Relaxed point defects in InGaAl2O6 (C2/c)

Each is one defect in a periodic cell, named by the atoms that it adds and removes. Nearby atoms may have rearranged, and its site needn't be the most stable one. Unless it was free, the lattice is the bulk crystal's, which may come from another functional.

Al in place of one O atom (Al17Ga8In8O47, charge -1), loosely relaxed in r2SCAN:
80
Lattice="-6.8473 -5.0681 5.2006 6.8473 -5.0681 -5.2006 3.8998 0 10.3929" pbc="T T T"
O 4.909 -5.847 -3.422
O 6.28 -4.337 -1.46
In 5.14 -6.121 -1.222
O 3.611 -4.272 -0.836
O 3.788 -7.572 -0.674
O 1.01 -4.374 -0.125
O 7.679 -5.742 0.209
Al 0.691 -5.841 0.801
O 0.961 -0.671 0.775
O 5.039 -5.946 1.003
In -1.289 -8.858 1.115
Ga 3.426 -7.38 1.179
Al 1.267 -8.923 1.328
In 3.819 -4.174 1.293
Ga -0.483 -1.874 1.297
O 2.358 -5.835 1.639
Al 6.753 -5.952 1.69
Al -1.952 -5.777 1.686
O 2.496 -2.612 2.114
O -2.273 -7.381 2.411
O -0.145 -5.676 2.38
O -2.224 -4.362 2.673
O 6.558 -4.606 2.833
O -0.254 -2.525 2.992
O 3.867 -7.65 3.091
O 3.908 -4.363 3.485
Al -0.444 -4.27 3.457
Al 8.376 -4.331 3.48
In 2.549 -6.163 3.844
Ga 2.539 -3.109 3.864
Ga -1.854 -8.089 4.036
Al -3.121 -4.268 4.195
Al 5.564 -4.252 4.214
O 1.243 -4.396 4.265
Al 1.152 -9.437 4.354
O 5.671 -2.557 4.748
O 1.207 -7.667 4.756
O -1.283 -4.497 4.997
O 7.679 -4.421 5.153
O -3.384 -5.703 5.266
O 5.377 -5.548 5.346
O 2.728 -2.555 5.597
O -1.624 -7.6 5.793
O 2.722 -5.796 6.041
Al -1.633 -5.818 6.117
Al 2.667 -0.836 6.143
Al 7.118 -5.83 6.163
Ga 1.384 -7.065 6.474
In 1.388 -4.03 6.498
Ga 5.772 -1.973 6.495
Al -4.207 -6.015 6.805
Al 4.439 -5.809 6.838
O 0.05 -5.769 6.913
O 4.411 -7.552 7.235
O -0.031 -2.606 7.352
O -2.579 -5.578 7.627
O 6.217 -5.535 7.64
O 1.842 -0.697 7.688
O 3.997 -4.491 7.935
O -4.9 -4.717 7.963
O 1.44 -7.653 8.196
O 5.765 -2.519 8.227
O 1.477 -4.311 8.719
Al -2.875 -4.28 8.801
Al 5.833 -4.232 8.762
In 4.451 -0.926 8.991
In 0.199 -6.106 9.11
Ga 0.123 -3.058 9.109
Ga 4.624 -7.795 9.152
O 3.265 -9.295 9.264
O -1.206 -4.345 9.532
Al 3.174 -4.223 9.475
O 3.149 -2.461 9.971
O -3.882 -4.582 10.205
O 2.79 -5.672 10.507
O 0.266 -2.472 10.819
O 0.251 -5.76 11.274
In -1.094 -3.965 11.738
O -2.443 -5.781 12.002
O -0.939 -4.289 13.879

Al in place of one O atom (Al17Ga8In8O47, charge -3), loosely relaxed in r2SCAN:
80
Lattice="-6.8473 -5.0681 5.2006 6.8473 -5.0681 -5.2006 3.8998 0 10.3929" pbc="T T T"
O 5.019 -5.829 -3.395
O 6.342 -4.394 -1.322
In 5.142 -6.089 -1.244
O 3.599 -4.291 -0.95
O 3.848 -7.658 -0.662
O 1.023 -4.278 -0.049
O 1.438 -7.117 0.079
O 7.82 -5.66 0.347
O 0.764 -0.795 0.773
O 5.001 -5.868 0.917
Ga 3.404 -7.077 1.042
Al 0.771 -5.703 0.954
In 3.705 -3.99 1.273
Ga -0.497 -2.051 1.319
In -0.353 -8.987 1.446
Al 6.645 -5.906 1.61
O 2.441 -5.63 1.803
O 2.32 -2.522 2.187
O 3.839 -7.741 2.712
O -2.124 -4.642 2.703
O 6.599 -4.628 2.777
O -0.385 -2.626 3.039
Al 0.043 -6.908 3.095
O 4.011 -4.17 3.435
Al -0.413 -4.344 3.542
Al 8.372 -4.234 3.615
Ga -1.952 -7.953 3.879
Ga 2.573 -3.044 3.925
O 1.402 -7.472 4.018
In 3.026 -6.099 4.009
Al -3.102 -4.338 4.166
O 1.288 -4.381 4.291
Al 5.681 -4.349 4.279
Al 1.25 -9.294 4.454
O 5.663 -2.666 4.906
O 7.409 -4.715 5.035
O 4.936 -5.754 5.133
O -1.296 -4.524 5.055
O -3.498 -5.505 5.424
O 2.702 -2.552 5.683
O -1.858 -7.612 5.806
Al -1.725 -5.868 6.158
O 2.596 -5.91 6.176
Al 2.732 -0.791 6.186
Al 7.306 -5.901 6.268
In 1.328 -4.161 6.509
Ga 1.286 -7.453 6.601
Ga 6.043 -2.05 6.622
Al -4.445 -5.907 6.848
Al 4.342 -5.846 6.831
O -0.018 -5.869 6.882
O 4.399 -7.556 7.356
O 0.115 -2.475 7.403
O 6.137 -5.451 7.466
O -2.554 -5.73 7.731
O 2.244 -0.54 7.895
O -4.833 -4.715 8.065
O 3.977 -4.633 8.064
O 5.56 -2.517 8.36
O 1.383 -7.531 8.587
O 1.424 -4.38 8.749
Al -3.017 -4.302 8.658
Al 5.766 -4.241 8.765
In 4.179 -1.002 8.943
In -0.157 -6.127 9.004
Ga 4.712 -8.086 9.088
Ga 0.189 -3.031 9.142
O -1.309 -4.159 9.385
Al 3.091 -4.292 9.53
O 3.279 -9.173 9.623
O 2.933 -2.567 10.022
O -3.769 -4.455 10.274
O 2.904 -5.633 10.71
O 0.191 -2.486 10.898
O 0.134 -5.527 11.081
In -1.32 -3.997 11.564
Al 1.65 -5.911 11.892
O -2.339 -5.849 11.946
O 1.056 -7.522 12.318
O -0.902 -4.352 13.787

Al in place of one O atom (Al17Ga8In8O47, charge +2, atomic moments summing to 0.7 μB), loosely relaxed in r2SCAN:
80
Lattice="-6.8473 -5.0681 5.2006 6.8473 -5.0681 -5.2006 3.8998 0 10.3929" pbc="T T T"
O 4.971 -5.879 -3.423
O 6.278 -4.191 -1.513
In 5.258 -6.033 -1.242
O 3.636 -4.323 -0.879
O 3.845 -7.419 -0.63
O 1.101 -4.476 -0.103
O 7.656 -5.689 0.174
O 0.99 -0.825 0.713
Al 0.691 -5.85 0.909
O 5.1 -5.806 1.029
Al 1.252 -9.135 1.139
In -1.321 -8.923 1.126
Ga 3.843 -7.242 1.213
In 3.622 -4.153 1.231
Ga -0.454 -1.977 1.325
O 2.344 -6.098 1.624
Al 6.826 -5.919 1.711
Al -1.96 -5.753 1.673
O 2.44 -2.561 2.12
O -2.227 -7.41 2.304
O -0.165 -5.664 2.435
O -2.245 -4.31 2.649
O 6.573 -4.584 2.865
O 3.878 -7.712 3.007
O -0.233 -2.549 3.063
O 3.79 -4.4 3.415
Al 8.341 -4.354 3.505
Al -0.503 -4.293 3.52
In 2.508 -6.2 3.845
Ga 2.395 -3.125 3.851
Ga -1.932 -8.044 3.983
Al 5.442 -4.258 4.151
Al -3.169 -4.07 4.167
Al 1.152 -9.371 4.343
O 1.157 -4.432 4.359
O 5.671 -2.586 4.726
O 1.22 -7.64 4.831
O -1.52 -4.671 4.955
O 7.729 -4.436 5.195
O 5.389 -5.543 5.31
O 2.72 -2.544 5.554
O -2.1 -7.344 5.658
O -3.924 -4.334 5.812
O 2.797 -5.787 6.024
Al 7.132 -5.856 6.138
Al 2.681 -0.827 6.094
Al -1.446 -5.822 6.25
Ga 1.568 -7.097 6.541
Ga 5.788 -2.015 6.477
In 1.535 -4.031 6.563
Al 4.493 -5.825 6.821
Al -4.204 -5.929 6.898
O 0.156 -5.833 6.943
O 4.378 -7.586 7.235
O -0.004 -2.611 7.327
O -2.569 -5.595 7.601
O 6.226 -5.615 7.625
O 1.857 -0.68 7.655
O -5.025 -4.662 7.941
O 4.039 -4.517 7.947
O 5.823 -2.551 8.227
O 1.545 -7.672 8.257
O 1.516 -4.36 8.736
Al 5.854 -4.291 8.731
Al -2.801 -4.297 8.805
In 4.354 -1.08 8.934
Ga 4.574 -8.025 9.044
In 0.255 -6.168 9.142
Ga 0.172 -3.077 9.087
O 3.261 -9.398 9.338
O -1.156 -4.374 9.498
Al 3.207 -4.31 9.486
O 3.156 -2.576 10.004
O -3.861 -4.571 10.16
O 2.876 -5.785 10.514
O 0.268 -2.491 10.798
O 0.268 -5.778 11.264
In -1.07 -4.001 11.679
O -2.438 -5.822 11.986
O -0.928 -4.333 13.8

Al in place of one O atom (Al17Ga8In8O47, charge +4, atomic moments summing to 0.6 μB), loosely relaxed in r2SCAN:
80
Lattice="-6.8473 -5.0681 5.2006 6.8473 -5.0681 -5.2006 3.8998 0 10.3929" pbc="T T T"
O 4.871 -5.922 -3.43
In 5.407 -5.825 -1.301
O 3.839 -4.347 -1.094
O 7.246 -5.48 -0.162
O 3.325 -7.99 0.178
O 1.65 -4.496 0.197
O 0.761 -0.762 0.783
O 5.021 -5.889 0.892
In -1.238 -9.101 1.079
In 3.636 -4.064 1.083
Al 0.627 -5.509 1.189
Ga -0.55 -1.999 1.308
Al 6.817 -5.64 1.549
Al 2.5 -7.951 1.703
Al -2.034 -5.642 1.731
O -2.255 -7.422 2.033
O 1.904 -6.4 2.013
O 2.35 -2.52 2.082
O 8.573 -5.485 2.179
O 2.032 -9.446 2.473
O -0.4 -5.576 2.628
O 3.966 -7.85 2.805
O 6.465 -4.453 2.81
O -2.391 -4.312 2.935
O -0.415 -9.02 3.118
O -0.39 -2.494 3.084
O 3.791 -4.336 3.332
Al 8.224 -4.289 3.487
Al -0.601 -4.165 3.666
Ga -1.85 -7.954 3.762
Ga 2.426 -3.029 3.808
In 2.636 -6.046 4.009
Al 1.186 -9.281 4.112
Al -3.517 -4.269 4.241
Al 5.423 -4.223 4.191
O 1.169 -4.361 4.253
O 1.433 -7.647 4.805
O 5.632 -2.563 4.828
O -3.425 -5.698 5.232
O 7.609 -4.507 5.154
O 5.22 -5.548 5.308
O -1.18 -4.193 5.416
O -1.674 -7.609 5.548
O 2.533 -2.508 5.57
Al -1.699 -5.91 6.122
Al 2.866 -0.868 6.134
Al 7.06 -5.878 6.151
O 2.683 -5.673 6.165
In 1.219 -4.053 6.398
Ga -1.837 -2.672 6.389
Ga 1.465 -7.086 6.553
Ga 5.963 -2.028 6.572
Al -4.406 -5.917 6.712
O -0.011 -5.913 6.889
Al 4.414 -5.811 6.884
O 4.221 -7.614 7.127
O -0.121 -2.393 7.3
O -2.652 -5.724 7.592
O 6.16 -5.721 7.642
O 4.112 -4.638 8.207
O 1.527 -7.589 8.319
O 5.874 -2.621 8.293
O 1.343 -4.284 8.585
Al -2.855 -4.445 8.742
Al 5.909 -4.385 8.809
Ga 4.27 -8.023 8.939
In 0.036 -6.162 9.058
Ga 0.031 -3.023 9.058
In 4.513 -1.103 9.075
O 3.123 -9.443 9.405
Al 2.929 -4.222 9.372
O -1.243 -4.358 9.471
O -3.964 -4.791 10.02
O 3.144 -2.585 9.967
O 2.947 -5.405 10.669
O 0.198 -2.499 10.772
O 0.246 -5.638 11.252
In -1.146 -3.976 11.67
O -2.375 -5.87 12.084
O -1.179 -4.248 13.848

In in place of one O atom (Al16Ga8In9O47, charge +3), loosely relaxed in r2SCAN:
80
Lattice="-6.8473 -5.0681 5.2006 6.8473 -5.0681 -5.2006 3.8998 0 10.3929" pbc="T T T"
In 5.663 -4.151 -4.111
O 4.799 -5.999 -3.358
In 5.365 -5.92 -1.238
O 3.837 -4.399 -1.113
O 7.233 -5.573 -0.164
O 3.558 -7.946 0.119
O 1.612 -4.264 0.119
In 1.603 -7.983 0.982
O 5.004 -5.664 0.982
O 0.607 -0.625 1.029
Al 0.71 -5.366 1.099
In 3.556 -4.026 1.113
Ga -0.604 -2.029 1.357
Ga 4.555 -7.341 1.537
Al -1.945 -5.73 1.635
Al 6.821 -5.677 1.554
O 2.201 -6.127 1.843
O -2.129 -7.481 2.01
O 8.561 -5.561 2.186
O 2.322 -2.454 2.179
O -0.25 -5.644 2.526
O 2.148 -9.322 2.558
O -2.352 -4.408 2.754
O 6.515 -4.521 2.875
O -0.421 -2.579 3.112
O -0.411 -9.093 3.185
O 4.108 -7.635 3.281
O 3.771 -4.321 3.387
Al 8.286 -4.358 3.513
Al -0.576 -4.292 3.608
Ga -1.855 -8.018 3.758
In 2.59 -6.133 3.947
Ga 2.423 -3.048 3.88
Al 1.182 -9.322 4.146
Al 5.396 -4.218 4.177
Al -3.219 -4.364 4.283
O 1.138 -4.367 4.325
O 5.63 -2.559 4.769
O 1.368 -7.684 4.863
O -3.93 -5.767 5.109
O -1.463 -4.653 5.083
O 7.72 -4.535 5.203
O 5.288 -5.461 5.382
O -1.805 -7.605 5.553
O 2.595 -2.535 5.641
O 2.713 -5.689 6.129
Al -1.552 -5.994 6.189
Al 7.028 -5.882 6.164
Al 2.923 -0.885 6.192
In 1.267 -4.042 6.438
Ga 5.917 -2.024 6.509
Ga 1.579 -7.12 6.593
Al -4.45 -5.849 6.8
O 0.071 -5.919 6.936
Al 4.407 -5.797 6.894
O 4.193 -7.604 7.178
O -0.32 -2.461 7.181
O -2.671 -5.59 7.464
O 6.128 -5.771 7.688
O 4.099 -4.555 8.149
O 5.968 -2.627 8.21
O 1.566 -7.633 8.352
O 1.33 -4.158 8.586
Al -2.943 -4.37 8.727
Al 5.928 -4.35 8.755
Ga 4.348 -8.099 8.947
Ga -0.176 -3.018 8.983
In 0.11 -6.157 9.083
In 4.83 -1.05 9.239
Al 2.944 -4.094 9.338
O 3.205 -9.517 9.351
O -1.278 -4.466 9.467
O -3.975 -4.846 10.05
O 3.277 -2.497 9.976
O 2.997 -5.325 10.596
O 0.132 -2.481 10.692
O 0.311 -5.728 11.194
In -1.036 -3.987 11.69
O -2.315 -5.822 12.137
O -0.972 -4.116 13.813

In in place of one O atom (Al16Ga8In9O47, charge -1), loosely relaxed in r2SCAN:
80
Lattice="-6.8473 -5.0681 5.2006 6.8473 -5.0681 -5.2006 3.8998 0 10.3929" pbc="T T T"
O 4.867 -5.886 -3.433
O 6.287 -4.33 -1.486
In 5.158 -6.112 -1.246
O 3.62 -4.304 -0.869
O 3.816 -7.558 -0.602
O 1.015 -4.283 -0.137
O 7.667 -5.742 0.202
Al 0.692 -5.712 0.808
O 0.917 -0.806 0.777
O 5.063 -5.873 1.013
In -1.362 -8.935 1.087
Ga 3.633 -7.214 1.242
In 1.289 -8.51 1.292
In 3.808 -4.087 1.275
Ga -0.518 -1.925 1.269
O 2.384 -5.763 1.631
Al 6.786 -5.92 1.71
Al -1.972 -5.761 1.664
O 2.498 -2.594 2.116
O -2.281 -7.376 2.369
O -0.139 -5.663 2.385
O -2.231 -4.366 2.684
O 6.541 -4.553 2.818
O -0.287 -2.53 2.988
O 3.86 -7.652 3.105
Al -0.458 -4.265 3.464
O 3.897 -4.348 3.483
Al 8.355 -4.315 3.47
In 2.533 -6.137 3.846
Ga 2.542 -3.077 3.865
Ga -1.866 -8.096 3.985
Al -3.147 -4.232 4.185
Al 5.546 -4.248 4.211
O 1.236 -4.368 4.251
Al 1.148 -9.43 4.372
O 1.197 -7.652 4.752
O 5.657 -2.563 4.765
O -1.277 -4.482 5.008
O 7.644 -4.46 5.133
O -3.431 -5.616 5.286
O 5.351 -5.562 5.322
O 2.705 -2.544 5.605
O -1.67 -7.573 5.732
O 2.697 -5.759 6.03
Al 7.079 -5.869 6.145
Al -1.665 -5.805 6.105
Al 2.664 -0.831 6.161
Ga 1.397 -7.058 6.476
In 1.317 -4.015 6.465
Ga 5.785 -1.968 6.506
Al -4.279 -5.979 6.808
Al 4.409 -5.79 6.814
O 0.033 -5.787 6.884
O 4.339 -7.545 7.169
O -0.088 -2.586 7.346
O -2.558 -5.612 7.626
O 6.184 -5.555 7.623
O 1.787 -0.687 7.68
O 3.999 -4.476 7.926
O -4.805 -4.813 8.094
O 1.438 -7.63 8.207
O 5.796 -2.514 8.233
O 1.436 -4.318 8.68
Al 5.827 -4.233 8.741
Al -2.97 -4.329 8.793
In 4.485 -0.926 9.037
Ga 4.547 -7.762 9.064
In 0.117 -6.104 9.071
Ga 0.073 -3.078 9.094
O 3.246 -9.304 9.255
Al 3.134 -4.19 9.434
O -1.261 -4.361 9.508
O 3.058 -2.452 9.926
O -3.867 -4.513 10.313
O 2.808 -5.599 10.516
O 0.216 -2.505 10.809
O 0.24 -5.746 11.247
In -1.182 -3.98 11.696
O -2.456 -5.809 12.044
O -0.957 -4.234 13.849

In in place of one O atom (Al16Ga8In9O47, charge -3), loosely relaxed in r2SCAN:
80
Lattice="-6.8473 -5.0681 5.2006 6.8473 -5.0681 -5.2006 3.8998 0 10.3929" pbc="T T T"
O 4.838 -5.756 -3.534
O 6.308 -4.527 -1.544
In 4.929 -6.054 -1.391
O 3.663 -4.249 -0.955
O 3.672 -7.606 -0.669
O 1.077 -7.092 -0.11
O 1.037 -4.164 -0.075
O 5.23 -5.87 0.822
Al 0.874 -5.66 0.839
O 0.727 -0.78 0.817
Ga 3.793 -7.072 1.084
Ga -0.685 -1.93 1.231
In 3.837 -3.994 1.309
In -0.437 -8.852 1.376
O 2.611 -5.675 1.439
Al 6.901 -5.857 1.611
O 2.325 -2.552 2.21
O 8.773 -5.534 2.407
O 4.044 -7.862 2.663
O 6.509 -4.501 2.678
O -2.178 -4.673 2.815
O -0.587 -2.553 2.929
In 0.293 -6.705 3.229
Al 8.335 -4.254 3.528
O 3.968 -4.231 3.467
Al -0.554 -4.152 3.672
Ga -1.804 -7.989 3.91
Ga 2.551 -3.071 3.949
In 3.015 -6.253 3.968
Al -3.22 -4.306 4.219
Al 5.658 -4.288 4.227
Al 1.142 -9.589 4.333
O 1.059 -4.041 4.457
O 7.385 -4.645 4.946
O 5.706 -2.596 4.854
O 0.989 -8.087 5.197
O -1.471 -4.38 5.164
O 5.115 -5.639 5.278
O 1.037 -0.876 5.332
O -3.574 -5.575 5.396
O 2.905 -2.632 5.712
O -1.806 -7.595 5.81
Al 7.075 -5.858 6.149
Al -1.767 -5.845 6.144
Al 2.8 -0.885 6.13
O 2.618 -5.733 6.284
Ga 1.361 -7.07 6.595
In 1.375 -3.991 6.562
Al -4.478 -5.943 6.856
O -0.033 -5.781 6.863
Al 4.355 -5.771 6.883
O 4.281 -7.555 7.207
O 0.139 -2.451 7.46
O 6.142 -5.528 7.595
O -2.57 -5.802 7.719
O -4.781 -4.659 8.034
O 4.028 -4.488 8.045
O 1.422 -7.559 8.372
O 5.778 -2.488 8.357
Al -2.981 -4.367 8.639
O 1.455 -4.399 8.774
Al 5.836 -4.209 8.785
Ga 4.547 -8.1 8.938
In -0.125 -6.103 8.994
In 4.418 -1.008 9.028
Ga 0.202 -3.056 9.169
O -1.257 -4.242 9.348
O 3.206 -9.313 9.48
Al 3.147 -4.198 9.526
O 2.925 -2.445 9.879
O -3.648 -4.579 10.266
O 2.918 -5.429 10.799
O 0.14 -2.517 10.905
O 0.124 -5.515 11.123
In -1.434 -4.036 11.495
Ga -0.729 -7.131 11.799
Al 1.67 -5.841 11.919
O -2.362 -5.902 12.075
O 1.216 -7.525 12.202
O -0.973 -4.332 13.766

In in place of one O atom (Al16Ga8In9O47, charge +2, atomic moments summing to 0.7 μB), loosely relaxed in r2SCAN:
80
Lattice="-6.8473 -5.0681 5.2006 6.8473 -5.0681 -5.2006 3.8998 0 10.3929" pbc="T T T"
O 4.817 -5.977 -3.339
In 5.385 -5.923 -1.227
O 3.798 -4.432 -1.085
O 7.276 -5.627 -0.13
O 1.548 -4.263 0.097
O 3.508 -7.951 0.157
In 1.527 -8.002 1.048
O 5.022 -5.66 0.995
O 0.608 -0.686 1.047
In -1.075 -9.175 1.095
Al 0.688 -5.42 1.055
In 3.506 -4.062 1.117
Ga -0.626 -2.047 1.35
Ga 4.514 -7.321 1.551
Al -1.958 -5.733 1.649
Al 6.835 -5.695 1.581
O 2.244 -6.061 1.823
O -2.176 -7.475 2.048
O 8.577 -5.598 2.219
O 2.33 -2.475 2.176
O -0.243 -5.656 2.515
O 2.149 -9.406 2.623
O -2.346 -4.419 2.776
O 6.553 -4.512 2.885
O -0.432 -2.593 3.113
O -0.442 -9.118 3.293
O 4.061 -7.644 3.282
O 3.782 -4.313 3.399
Al 8.343 -4.358 3.528
Al -0.593 -4.307 3.601
Ga -1.907 -8.038 3.78
In 2.558 -6.13 3.928
Ga 2.421 -3.054 3.879
Al 1.188 -9.347 4.191
Al 5.406 -4.197 4.155
O 1.127 -4.367 4.312
Al -3.259 -4.329 4.277
O 5.662 -2.555 4.775
O 1.391 -7.696 4.885
O -3.98 -5.726 5.093
O -1.463 -4.657 5.094
O 7.807 -4.528 5.218
O 5.341 -5.429 5.364
O -1.863 -7.602 5.566
O 2.592 -2.55 5.642
O 2.726 -5.64 6.088
Al -1.524 -6.005 6.196
Al 7.068 -5.861 6.162
Al 2.931 -0.909 6.211
In 1.242 -4.056 6.426
Ga 5.952 -2.029 6.527
Ga 1.712 -7.141 6.606
Al -4.453 -5.868 6.798
Al 4.421 -5.79 6.844
O 0.108 -5.948 6.923
O 4.115 -7.618 6.987
O -0.333 -2.465 7.204
O -2.659 -5.607 7.456
O 6.12 -5.776 7.662
O 4.087 -4.558 8.117
O 5.952 -2.632 8.228
O 1.591 -7.628 8.364
O 1.338 -4.164 8.573
Al -2.955 -4.389 8.726
Al 5.901 -4.364 8.747
Ga 4.334 -7.923 8.865
Ga -0.147 -3.022 8.993
In 0.132 -6.157 9.074
In 4.802 -0.988 9.229
O 3.276 -9.473 9.292
Al 2.954 -4.09 9.329
O -1.271 -4.463 9.44
O 3.235 -2.48 9.954
O -3.941 -4.845 10.098
O 2.953 -5.301 10.604
O 0.144 -2.471 10.695
O 0.306 -5.715 11.191
In -1.091 -3.981 11.658
O -2.305 -5.844 12.135
O -0.978 -4.032 13.768

In in place of one O atom (Al16Ga8In9O47, charge +4, atomic moments summing to 0.7 μB), loosely relaxed in r2SCAN:
80
Lattice="-6.8473 -5.0681 5.2006 6.8473 -5.0681 -5.2006 3.8998 0 10.3929" pbc="T T T"
In 5.639 -4.152 -4.067
O 4.792 -5.998 -3.344
In 5.357 -5.904 -1.22
O 3.845 -4.38 -1.128
O 7.225 -5.563 -0.146
O 1.644 -4.32 0.119
O 3.546 -7.942 0.152
In 1.62 -8.144 1.009
O 4.98 -5.65 1.012
O 0.608 -0.599 1.042
Al 0.703 -5.375 1.113
In 3.565 -3.984 1.089
Ga -0.601 -2.012 1.387
Ga 4.55 -7.337 1.569
Al -1.947 -5.713 1.644
Al 6.815 -5.664 1.564
O 2.095 -6.263 1.833
O -2.124 -7.455 2.028
O 8.563 -5.579 2.209
O 2.294 -2.467 2.163
O -0.292 -5.559 2.526
O 2.166 -9.394 2.608
O -2.45 -4.38 2.732
O 6.527 -4.453 2.855
O -0.45 -2.555 3.147
O -0.386 -9.066 3.195
O 4.082 -7.644 3.303
O 3.742 -4.329 3.349
Al 8.259 -4.379 3.528
Al -0.582 -4.253 3.64
Ga -1.833 -8 3.765
In 2.569 -6.153 3.925
Ga 2.408 -3.041 3.874
Al 5.366 -4.186 4.138
Al 1.197 -9.328 4.177
O 1.13 -4.354 4.342
Al -3.246 -4.331 4.295
O 5.636 -2.538 4.755
O 1.36 -7.682 4.877
O -3.99 -5.735 5.084
O -1.493 -4.671 5.076
O 7.722 -4.5 5.216
O 5.317 -5.423 5.346
O -1.821 -7.582 5.552
O 2.633 -2.526 5.633
O 2.721 -5.654 6.1
Al -1.51 -5.992 6.213
Al 7.035 -5.865 6.155
Al 2.951 -0.882 6.222
In 1.308 -4.02 6.457
Ga 5.917 -2.022 6.509
Ga 1.644 -7.122 6.585
Al -4.425 -5.868 6.807
Al 4.423 -5.769 6.836
O 4.186 -7.61 6.94
O 0.115 -5.959 6.955
O -0.317 -2.444 7.192
O -2.656 -5.615 7.471
O 6.117 -5.795 7.665
O 4.101 -4.582 8.144
O 5.949 -2.649 8.202
O 1.747 -7.655 8.356
Ga 4.073 -8.179 8.643
O 1.344 -4.154 8.598
Al 5.934 -4.379 8.741
Al -2.92 -4.387 8.752
Ga -0.168 -3.018 8.982
In 0.137 -6.152 9.086
Al 2.962 -4.127 9.348
In 4.832 -1.081 9.259
O 3.193 -9.582 9.375
O -1.252 -4.467 9.474
O 3.321 -2.548 10.027
O -3.964 -4.848 10.081
O 3.017 -5.416 10.567
O 0.176 -2.457 10.673
O 0.322 -5.733 11.186
In -0.916 -3.968 11.72
O -2.281 -5.783 12.182
O -1.067 -3.933 13.903

In in place of one O atom (Al16Ga8In9O47, charge -2, atomic moments summing to 0.6 μB), loosely relaxed in r2SCAN:
80
Lattice="-6.8473 -5.0681 5.2006 6.8473 -5.0681 -5.2006 3.8998 0 10.3929" pbc="T T T"
O 4.883 -5.805 -3.474
O 6.31 -4.433 -1.529
In 5.015 -6.066 -1.343
O 3.633 -4.318 -1
O 3.654 -7.56 -0.661
O 1.03 -7.147 -0.096
O 1.037 -4.188 -0.105
Al 0.884 -5.672 0.804
O 0.749 -0.774 0.798
O 5.217 -5.844 0.854
Ga 3.796 -7.066 1.104
In 3.816 -3.966 1.232
Ga -0.632 -1.944 1.259
In -0.136 -8.825 1.372
O 2.586 -5.681 1.438
Al 6.901 -5.853 1.623
O -2.603 -7.47 2.068
O 2.309 -2.561 2.16
O 8.761 -5.555 2.402
O 4.05 -7.86 2.691
O 6.532 -4.468 2.669
O -2.159 -4.62 2.859
O -0.512 -2.537 2.966
In 0.45 -6.681 3.374
O 3.987 -4.178 3.387
Al 8.327 -4.276 3.54
Al -0.561 -4.128 3.722
Ga -1.876 -8.054 3.765
Ga 2.544 -3.07 3.907
In 3.136 -6.209 3.993
Al 5.65 -4.304 4.209
Al -3.254 -4.243 4.215
Al 1.173 -9.577 4.361
O 1.081 -4.081 4.433
O 7.355 -4.715 4.946
O 5.74 -2.631 4.892
O 0.956 -8.084 5.234
O 4.964 -5.682 5.153
O -1.454 -4.305 5.223
O 0.997 -0.884 5.322
O -3.583 -5.492 5.399
O -1.889 -7.515 5.592
O 2.895 -2.635 5.678
Al -1.78 -5.806 6.127
Al 2.777 -0.896 6.114
Al 7.191 -5.901 6.188
O 2.584 -5.738 6.272
Ga 1.359 -7.079 6.634
In 1.354 -3.994 6.551
Al -4.462 -5.944 6.845
Al 4.337 -5.766 6.834
O -0.06 -5.813 6.88
O 4.26 -7.552 7.168
O 6.1 -5.49 7.478
O 0.125 -2.459 7.46
O -2.592 -5.822 7.704
O -4.809 -4.654 8.011
O 3.996 -4.523 8.045
O 1.447 -7.568 8.409
O 5.734 -2.503 8.353
Al -2.988 -4.383 8.637
Al 5.808 -4.238 8.744
O 1.439 -4.418 8.794
Ga 4.494 -8.097 8.896
In -0.106 -6.125 9.016
In 4.363 -1.016 9.017
Ga 0.18 -3.075 9.161
O -1.271 -4.285 9.378
O 3.201 -9.333 9.477
Al 3.132 -4.212 9.537
O 2.928 -2.462 9.913
O -3.718 -4.583 10.239
O 2.936 -5.426 10.862
O 0.123 -2.524 10.895
O 0.156 -5.577 11.165
In -1.394 -4.034 11.518
Ga -0.795 -7.108 11.822
Al 1.696 -5.817 11.998
O -2.378 -5.886 12.054
O -0.988 -4.306 13.742
